Relaxed crystal structures

AcSb2 (Cmce), relaxed in r2SCAN+rVV10:
{"group": "Cmce", "cell": {"a": 6.482, "b": 6.355, "c": 19.433}, "sites": [["Ac", "8f", 0, 0.1329, 0.11], ["Sb", "8e", 0.25, 0.3695, 0.25], ["Sb", "8f", 0, 0.1282, 0.4409]]}

La2Sb2AsTe (P4/nmm), relaxed in r2SCAN+rVV10:
{"group": "P4/nmm", "origin": 2, "cell": {"a": 4.352, "c": 18.601}, "sites": [["La", "2c", 0.25, 0.25, 0.0931], ["As", "2c", 0.25, 0.25, 0.9305], ["Sb", "4f", 0.75, 0.25, 0.2396], ["La", "2c", 0.25, 0.25, 0.6163], ["Te", "2c", 0.25, 0.25, 0.4338]]}

LaBeSiSb (P4/nmm), relaxed in r2SCAN+rVV10:
{"group": "P4/nmm", "origin": 2, "cell": {"a": 4.172, "c": 10.033}, "sites": [["La", "2c", 0.25, 0.25, 0.2688], ["Be", "2b", 0.75, 0.25, 0.5], ["Sb", "2a", 0.75, 0.25, 0], ["Si", "2c", 0.25, 0.25, 0.6154]]}

La4Be2Sb5As3 (Pmm2), relaxed in r2SCAN+rVV10:
{"group": "Pmm2", "cell": {"a": 4.277, "b": 4.164, "c": 19.911}, "sites": [["Be", "1a", 0, 0, 0], ["As", "1b", 0, 0.5, 0.0598], ["La", "1c", 0.5, 0, 0.11], ["Sb", "1a", 0, 0, 0.2439], ["Sb", "1d", 0.5, 0.5, 0.2467], ["La", "1b", 0, 0.5, 0.3802], ["As", "1c", 0.5, 0, 0.4318], ["Be", "1d", 0.5, 0.5, 0.4929], ["Sb", "1b", 0, 0.5, 0.5588], ["La", "1c", 0.5, 0, 0.6189], ["Sb", "1a", 0, 0, 0.7534], ["Sb", "1d", 0.5, 0.5, 0.7526], ["La", "1b", 0, 0.5, 0.8887], ["As", "1c", 0.5, 0, 0.9396]]}

La4Cu3Sb5As3 (Pmm2), relaxed in r2SCAN+rVV10:
{"group": "Pmm2", "cell": {"a": 4.303, "b": 4.22, "c": 20.148}, "sites": [["Cu", "1a", 0, 0, 0], ["Cu", "1d", 0.5, 0.5, 0.9992], ["As", "1b", 0, 0.5, 0.0683], ["La", "1c", 0.5, 0, 0.1193], ["Sb", "1a", 0, 0, 0.2507], ["Sb", "1d", 0.5, 0.5, 0.2524], ["La", "1b", 0, 0.5, 0.3851], ["As", "1c", 0.5, 0, 0.4333], ["Cu", "1d", 0.5, 0.5, 0.4931], ["Sb", "1b", 0, 0.5, 0.5603], ["La", "1c", 0.5, 0, 0.6152], ["Sb", "1a", 0, 0, 0.7474], ["Sb", "1d", 0.5, 0.5, 0.7479], ["La", "1b", 0, 0.5, 0.8801], ["As", "1c", 0.5, 0, 0.9308]]}

La4Zn2Sb5As3 (Pmm2), relaxed in r2SCAN+rVV10:
{"group": "Pmm2", "cell": {"a": 4.304, "b": 4.198, "c": 20.557}, "sites": [["Zn", "1a", 0, 0, 0], ["As", "1b", 0, 0.5, 0.0692], ["La", "1c", 0.5, 0, 0.1144], ["Sb", "1a", 0, 0, 0.2432], ["Sb", "1d", 0.5, 0.5, 0.2469], ["La", "1b", 0, 0.5, 0.3757], ["As", "1c", 0.5, 0, 0.4212], ["Zn", "1d", 0.5, 0.5, 0.4921], ["Sb", "1b", 0, 0.5, 0.5671], ["La", "1c", 0.5, 0, 0.6251], ["Sb", "1a", 0, 0, 0.7536], ["Sb", "1d", 0.5, 0.5, 0.7542], ["La", "1b", 0, 0.5, 0.8843], ["As", "1c", 0.5, 0, 0.931]]}

La2Cu2Sb3As (P4mm), relaxed in r2SCAN+rVV10:
{"group": "P4mm", "cell": {"a": 4.258, "c": 10.456}, "sites": [["La", "1a", 0, 0, 0], ["As", "1b", 0.5, 0.5, 0.0995], ["Cu", "2c", 0.5, 0, 0.2318], ["Sb", "1a", 0, 0, 0.3818], ["La", "1b", 0.5, 0.5, 0.4919], ["Sb", "2c", 0.5, 0, 0.745]]}

La2Cu2Sb3As (I4mm), relaxed in r2SCAN+rVV10:
{"group": "I4mm", "cell": {"a": 4.259, "c": 20.915}, "sites": [["La", "2a", 0, 0, 0], ["As", "2a", 0, 0, 0.55], ["Cu", "4b", 0, 0.5, 0.1161], ["Sb", "2a", 0, 0, 0.191], ["La", "2a", 0, 0, 0.7463], ["Sb", "4b", 0, 0.5, 0.3727]]}

Li2La2Sb3As (P4mm), relaxed in r2SCAN:
{"group": "P4mm", "cell": {"a": 4.284, "c": 11.122}, "sites": [["La", "1a", 0, 0, 0], ["As", "1b", 0.5, 0.5, 0.0958], ["Li", "2c", 0.5, 0, 0.2423], ["Sb", "1a", 0, 0, 0.4027], ["La", "1b", 0.5, 0.5, 0.5157], ["Sb", "2c", 0.5, 0, 0.7569]]}

Li2La2Sb3As (P4mm), relaxed in r2SCAN+rVV10:
{"group": "P4mm", "cell": {"a": 4.271, "c": 11.024}, "sites": [["La", "1a", 0, 0, 0], ["As", "1b", 0.5, 0.5, 0.0954], ["Li", "2c", 0.5, 0, 0.2418], ["Sb", "1a", 0, 0, 0.4022], ["La", "1b", 0.5, 0.5, 0.5147], ["Sb", "2c", 0.5, 0, 0.7564]]}
